Relaxed surfaces of Nb4S3Se (P-6m2)

Miller indices refer to the conventional cell with roughly a = 6.6 Å, c = 3.3 Å. A slab's termination, or an adsorbate's site, needn't be the most stable one. Unless it was free, the lattice is the bulk crystal's, which may come from another functional.

A (10-10) slab (12 Nb, 9 S and 3 Se atoms), relaxed in PBEsol with the first 8 atoms held:
24
Lattice="3.3271 0 0 0 6.6117 0 0 0 30.0685" pbc="T T F"
S 0 0 13.116
Se 0 3.306 13.135
Nb 1.664 1.531 14.16
Nb 1.664 5.081 14.16
S 0 1.67 16.008
S 0 4.942 16.008
Nb 1.664 0 16.811
Nb 1.664 3.306 16.953
Se 0 0 7.241
S 0 3.306 7.409
Nb 1.664 1.705 8.477
Nb 1.664 4.907 8.477
S 0 1.632 10.281
S 0 4.98 10.281
Nb 1.664 3.306 11.079
Nb 1.664 0 11.213
Se 0 0 18.866
S 0 3.306 18.873
Nb 1.664 1.764 19.924
Nb 1.664 4.847 19.924
S 0 1.667 21.813
S 0 4.945 21.813
Nb 1.664 0 22.42
Nb 1.664 3.306 22.474

A (11-20) slab (16 Nb, 12 S and 4 Se atoms), relaxed in PBEsol:
32
Lattice="3.3271 0 0 0 11.4517 0 0 0 28.0372" pbc="T T F"
S 0 2.932 7.39
Nb 1.664 1.123 7.743
Se 0 5.853 8.835
S 0 11.408 9.016
Nb 1.664 3.758 9.127
Nb 1.664 9.683 9.318
Nb 1.664 1.017 10.579
S 0 2.866 10.734
S 0 8.505 10.679
Nb 1.664 6.637 10.761
S 0 5.653 12.319
Nb 1.664 9.378 12.341
Nb 1.664 3.783 12.377
Se 0 11.429 12.374
Nb 1.664 6.681 13.86
S 0 2.825 14.027
S 0 8.55 14.01
Nb 1.664 0.955 14.177
Nb 1.664 3.652 15.696
Se 0 5.703 15.663
Nb 1.664 9.509 15.661
S 0 11.379 15.719
Nb 1.664 0.911 17.276
S 0 8.592 17.303
S 0 2.779 17.358
Nb 1.664 6.743 17.458
Nb 1.664 3.957 18.719
Nb 1.664 9.484 18.91
S 0 5.683 19.021
Se 0 0.127 19.203
Nb 1.664 6.849 20.294
S 0 8.657 20.647

A (21-30) slab (20 Nb, 15 S and 5 Se atoms), relaxed in PBEsol with the first 16 atoms held:
40
Lattice="3.3271 0 0 0 17.4928 0 0 0 26.9286" pbc="T T F"
S 0 6.853 11.741
S 0 15.625 11.718
Nb 1.664 4.998 12.098
Nb 1.664 13.837 12.204
Se 0 1.249 12.819
S 0 10.009 12.834
Nb 1.664 8.168 13.046
Nb 1.664 16.729 13.206
S 0 4.38 13.883
S 0 13.1 13.905
Nb 1.664 11.245 14.262
Nb 1.664 2.591 14.369
Se 0 7.497 14.983
S 0 16.256 14.998
Nb 1.664 14.415 15.21
Nb 1.664 5.484 15.371
S 0 3.275 7.388
Nb 1.664 1.558 8.053
Se 0 6.401 8.334
Nb 1.664 4.393 8.958
S 0 0.615 9.509
S 0 9.433 9.597
Nb 1.664 7.563 10.07
Nb 1.664 16.471 10.126
Se 0 12.619 10.466
S 0 3.778 10.682
Nb 1.664 1.927 10.87
Nb 1.664 10.602 11.114
S 0 10.689 16.047
S 0 1.887 16.137
Nb 1.664 0.116 16.17
Nb 1.664 8.9 16.532
S 0 4.992 17.216
Nb 1.664 3.226 17.286
Se 0 14.004 17.274
Nb 1.664 11.891 17.436
Nb 1.664 6.416 18.293
S 0 8.178 18.281
Nb 1.664 9.58 19.297
S 0 11.424 19.295

A (40-41) slab (32 Nb, 24 S and 8 Se atoms), relaxed in PBEsol with the first 24 atoms held:
64
Lattice="6.6117 0 0 3.3058 14.4879 0 0 0 25.5366" pbc="T T F"
S 3.306 9.176 11.335
Nb 3.306 0.075 11.442
S 1.636 1.921 11.362
S 4.976 1.921 11.362
Se 6.612 9.169 11.353
Nb 6.612 0.019 11.572
Nb 1.775 7.236 11.637
Nb 4.836 7.236 11.637
S 3.306 12.233 12.65
S 1.636 4.977 12.677
S 4.976 4.977 12.677
Se 6.612 12.225 12.668
Nb 3.306 3.132 12.757
Nb 6.612 3.076 12.887
Nb 4.836 10.292 12.952
Nb 8.387 10.292 12.952
Se 3.306 0.793 13.983
S 6.612 0.801 13.965
S 4.976 8.033 13.992
S 8.248 8.033 13.992
Nb 3.306 6.188 14.072
Nb 6.612 6.132 14.202
Nb 4.836 13.348 14.267
Nb 8.387 13.348 14.267
Se 3.306 14.434 7.277
S 3.306 0.016 7.382
Nb 5.12 12.575 7.909
Nb 8.104 12.575 7.909
S 4.93 10.197 8.406
S 8.293 10.196 8.404
Se 6.612 3.098 8.539
S 3.306 3.032 8.691
Nb 1.7 1.099 9.045
Nb 4.912 1.099 9.045
Nb 6.612 8.523 9.005
Nb 3.305 8.463 9.129
Se 6.612 6.11 9.841
S 3.306 6.1 9.907
Nb 6.612 11.49 10.01
S 4.929 13.342 10.113
S 8.295 13.342 10.113
Nb 3.306 11.466 10.243
Nb 1.729 4.147 10.337
Nb 4.882 4.147 10.337
S 6.611 3.845 15.24
Se 3.306 3.874 15.248
Nb 3.306 9.224 15.341
Nb 6.612 9.214 15.358
S 4.952 11.042 15.368
S 8.271 11.042 15.368
Nb 1.555 1.914 15.584
Nb 5.057 1.914 15.584
Nb 1.55 5.067 16.631
Nb 5.061 5.067 16.632
S 6.612 6.972 16.619
Nb 3.306 12.373 16.59
Nb 6.612 12.397 16.553
Se 3.306 6.969 16.74
S 4.946 14.15 16.676
S 8.277 14.149 16.676
Nb 3.306 1.025 17.786
Nb 6.612 1.024 17.826
S 1.635 2.872 17.934
S 4.976 2.872 17.934
